Relaxed crystal structures

TmRh2P2 (P-3m1), relaxed in r2SCAN:
{"group": "P-3m1", "cell": {"a": 3.896, "c": 6.343}, "sites": [["Tm", "1a", 0, 0, 0], ["Rh", "2d", "1/3", "2/3", 0.3568], ["P", "2d", "1/3", "2/3", 0.7295]]}

ScIr2P2 (P-3m1), relaxed in r2SCAN:
{"group": "P-3m1", "cell": {"a": 3.873, "c": 6.152}, "sites": [["Sc", "1a", 0, 0, 0], ["Ir", "2d", "1/3", "2/3", 0.3499], ["P", "2d", "1/3", "2/3", 0.739]]}

YIr2P2 (P-3m1), relaxed in r2SCAN:
{"group": "P-3m1", "cell": {"a": 3.915, "c": 6.489}, "sites": [["Y", "1a", 0, 0, 0], ["Ir", "2d", "1/3", "2/3", 0.3571], ["P", "2d", "1/3", "2/3", 0.7244]]}

HfOs2P2 (P-3m1), relaxed in r2SCAN:
{"group": "P-3m1", "cell": {"a": 3.842, "c": 6.168}, "sites": [["Hf", "1a", 0, 0, 0], ["Os", "2d", "1/3", "2/3", 0.345], ["P", "2d", "1/3", "2/3", 0.7359]]}

Hf3P2 (P-3m1), relaxed in r2SCAN:
{"group": "P-3m1", "cell": {"a": 3.578, "c": 8.649}, "sites": [["Hf", "1a", 0, 0, 0], ["Hf", "2d", "1/3", "2/3", 0.3567], ["P", "2d", "1/3", "2/3", 0.82]]}

ZrRh2P2 (P-3m1), relaxed in r2SCAN:
{"group": "P-3m1", "cell": {"a": 3.842, "c": 6.161}, "sites": [["Zr", "1a", 0, 0, 0], ["Rh", "2d", "1/3", "2/3", 0.3554], ["P", "2d", "1/3", "2/3", 0.745]]}

PaRh2P2 (P-3m1), relaxed in r2SCAN:
{"group": "P-3m1", "cell": {"a": 3.882, "c": 6.565}, "sites": [["Pa", "1a", 0, 0, 0], ["Rh", "2d", "1/3", "2/3", 0.3615], ["P", "2d", "1/3", "2/3", 0.7284]]}

PaIr2P2 (P-3m1), relaxed in r2SCAN:
{"group": "P-3m1", "cell": {"a": 3.883, "c": 6.617}, "sites": [["Pa", "1a", 0, 0, 0], ["Ir", "2d", "1/3", "2/3", 0.3586], ["P", "2d", "1/3", "2/3", 0.7258]]}

PaRu2P2 (P-3m1), relaxed in r2SCAN:
{"group": "P-3m1", "cell": {"a": 3.892, "c": 6.524}, "sites": [["Pa", "1a", 0, 0, 0], ["Ru", "2d", "1/3", "2/3", 0.3552], ["P", "2d", "1/3", "2/3", 0.7228]]}

ThRu2P2 (P-3m1), relaxed in PBEsol:
{"group": "P-3m1", "cell": {"a": 3.905, "c": 6.681}, "sites": [["Th", "1a", 0, 0, 0], ["Ru", "2d", "1/3", "2/3", 0.3613], ["P", "2d", "1/3", "2/3", 0.7136]]}
